Relaxed structures from a DFT study of one Mn atom on free-standing pristine monolayer 1T-HfSe2

They can include metastable forms and reference structures, such as a clean host or a free molecule. Learned potentials proposed many of the starting structures, and made any amorphous part.

A slab (Hf16MnSe32, net moment 1 μB), relaxed in r2SCAN+rVV10:
49
Lattice="15.019 0 0 -7.5095 13.0068 0 0 0 17" pbc="T T F"
Se 4.711 2.723 6.542
Se 0.927 2.715 6.571
Se 8.446 2.731 6.551
Se 12.218 2.711 6.595
Se -0.934 5.954 6.581
Se 2.813 5.966 6.569
Se 6.586 5.951 6.552
Se 10.326 5.964 6.588
Se -2.822 9.223 6.58
Se 0.942 9.217 6.581
Se 4.706 9.212 6.578
Se 8.455 9.23 6.593
Se -4.697 12.456 6.571
Se -0.939 12.464 6.569
Se 2.819 12.48 6.579
Se 6.586 12.476 6.615
Hf 2.839 1.642 8.077
Hf 6.549 1.621 8.134
Hf 10.268 1.678 8.091
Hf -2.81 4.88 8.132
Hf 0.941 4.853 8.14
Hf 4.676 4.865 8.134
Hf -4.69 8.137 8.131
Hf -0.948 8.127 8.121
Hf 2.792 8.095 8.147
Hf 6.586 8.059 8.089
Hf 4.625 11.345 8.058
Hf -2.84 11.4 8.139
Hf 0.895 11.38 8.147
Hf -0.936 1.627 8.161
Hf 8.446 4.88 8.15
Hf -6.571 11.386 8.161
Se 4.701 0.551 9.69
Se 8.441 0.55 9.676
Se -0.939 3.794 9.722
Se 2.826 3.798 9.69
Se 6.567 3.794 9.688
Se 10.325 3.788 9.698
Se -2.815 7.049 9.691
Se 0.93 7.049 9.695
Se 4.695 7.039 9.675
Se 8.441 7.051 9.697
Se -4.696 10.3 9.721
Se -0.942 10.291 9.695
Se 2.825 10.304 9.684
Se 1.079 0.626 9.77
Se 12.105 0.562 9.758
Se 6.536 10.204 9.758
Mn 6.62 12.494 10.458

A slab (Hf16MnSe32, net moment 1 μB), relaxed in r2SCAN+rVV10:
49
Lattice="15.019 0 0 -7.5095 13.0068 0 0 0 17" pbc="T T F"
Se 8.445 9.181 6.41
Se -4.664 12.488 6.417
Se 6.533 12.488 6.424
Se 0.934 2.697 6.484
Se 4.726 2.718 6.458
Se 8.441 2.718 6.504
Se 12.165 2.718 6.455
Se 6.582 5.929 6.467
Se 10.307 5.926 6.475
Se -0.948 5.963 6.461
Se 2.819 5.961 6.467
Se -2.837 9.228 6.483
Se 0.935 9.223 6.454
Se 4.704 9.227 6.482
Se -0.918 12.5 6.471
Se 2.791 12.499 6.461
Hf 8.446 11.381 7.843
Hf 2.875 1.653 7.982
Hf 14.019 1.654 7.985
Hf -2.807 4.88 8.043
Hf 0.935 4.88 8.013
Hf 4.676 4.883 8.041
Hf -0.937 8.127 8.02
Hf 2.812 8.133 8.015
Hf 6.575 8.062 7.978
Hf 10.318 8.066 7.977
Hf -2.765 11.42 7.979
Hf 0.938 11.371 8.042
Hf 4.64 11.422 7.983
Hf 6.589 1.635 8.076
Hf 10.31 1.631 8.07
Hf 8.448 4.854 8.079
Se 4.673 0.53 9.591
Se 8.448 0.532 9.628
Se 12.217 0.532 9.591
Se 0.934 0.597 9.59
Se -0.935 3.789 9.576
Se 2.813 3.789 9.581
Se 6.561 3.798 9.616
Se 10.334 3.799 9.622
Se -2.824 7.049 9.585
Se 0.939 7.044 9.574
Se 4.699 7.049 9.585
Se 8.447 7.07 9.59
Se -4.636 10.267 9.579
Se -0.945 10.3 9.58
Se 2.821 10.295 9.574
Se 6.514 10.274 9.584
Mn -6.567 11.372 10.59

A slab (Hf16MnSe32, net moment 1 μB), relaxed in r2SCAN+rVV10:
49
Lattice="15.019 0 0 -7.5095 13.0068 0 0 0 17" pbc="T T F"
Se 12.143 2.744 6.547
Se 0.907 2.739 6.578
Se 4.635 2.734 6.598
Se 8.409 2.754 6.557
Se -0.979 5.988 6.575
Se 2.769 5.977 6.587
Se 6.526 5.987 6.593
Se 10.267 5.973 6.557
Se -2.869 9.233 6.584
Se 0.894 9.239 6.587
Se 4.656 9.246 6.587
Se 8.398 9.252 6.598
Se -4.75 12.498 6.628
Se -0.983 12.501 6.584
Se 2.773 12.486 6.575
Se 6.53 12.478 6.578
Hf 10.305 1.641 8.139
Hf 6.581 1.7 8.095
Hf 14.014 1.664 8.084
Hf 0.898 4.871 8.145
Hf 4.647 4.903 8.137
Hf 12.18 4.887 8.139
Hf 10.266 8.083 8.094
Hf 2.78 8.15 8.128
Hf 6.526 8.156 8.137
Hf -2.782 11.361 8.067
Hf 4.679 11.42 8.145
Hf 2.772 1.65 8.169
Hf 8.411 4.899 8.153
Hf -0.956 8.112 8.154
Hf 0.945 11.404 8.154
Hf 8.405 11.407 8.169
Se 8.412 0.573 9.682
Se 12.151 0.574 9.695
Se -0.993 3.822 9.695
Se 2.773 3.818 9.728
Se 6.529 3.809 9.702
Se 10.286 3.817 9.693
Se -2.861 7.061 9.682
Se 0.906 7.072 9.702
Se 4.652 7.069 9.697
Se 8.414 7.073 9.702
Se -0.989 10.326 9.692
Se 2.777 10.312 9.702
Se 6.528 10.322 9.728
Se 0.754 0.648 9.775
Se 4.75 0.584 9.762
Se -4.702 10.227 9.761
Mn -4.787 12.518 10.453

A slab (Hf16MnSe32, net moment 1 μB), relaxed in r2SCAN+rVV10:
49
Lattice="15.019 0 0 -7.5095 13.0068 0 0 0 17" pbc="T T F"
Se 6.569 5.939 6.544
Se 0.946 2.702 6.58
Se 4.711 2.702 6.553
Se 8.427 2.702 6.554
Se 12.193 2.702 6.58
Se -0.941 5.958 6.585
Se 2.811 5.961 6.572
Se 10.327 5.962 6.572
Se -2.827 9.212 6.585
Se 0.947 9.212 6.585
Se 4.682 9.219 6.574
Se 8.456 9.218 6.573
Se 2.822 12.45 6.595
Se 6.569 12.446 6.623
Se -4.702 12.45 6.594
Se -0.941 12.462 6.591
Hf 2.885 1.647 8.089
Hf 10.253 1.647 8.089
Hf -0.94 1.708 8.065
Hf 4.695 4.9 8.137
Hf 8.443 4.9 8.137
Hf -0.94 8.136 8.127
Hf 2.84 8.143 8.142
Hf 6.569 8.101 8.078
Hf 10.298 8.143 8.142
Hf -2.819 11.375 8.134
Hf 0.938 11.376 8.134
Hf 6.569 1.63 8.151
Hf -2.84 4.917 8.15
Hf 0.959 4.917 8.151
Hf 4.693 11.379 8.165
Hf 8.447 11.379 8.163
Se 4.684 0.546 9.699
Se 8.454 0.547 9.699
Se -0.941 3.783 9.689
Se 2.823 3.794 9.678
Se 6.569 3.796 9.69
Se 10.315 3.795 9.678
Se 4.695 7.034 9.692
Se 8.443 7.034 9.692
Se -2.812 7.051 9.699
Se 0.931 7.05 9.699
Se -4.696 10.296 9.724
Se -0.941 10.296 9.694
Se 2.815 10.296 9.725
Se 1.002 0.617 9.758
Se 12.135 0.618 9.758
Se 6.57 10.136 9.77
Mn 6.568 12.408 10.455
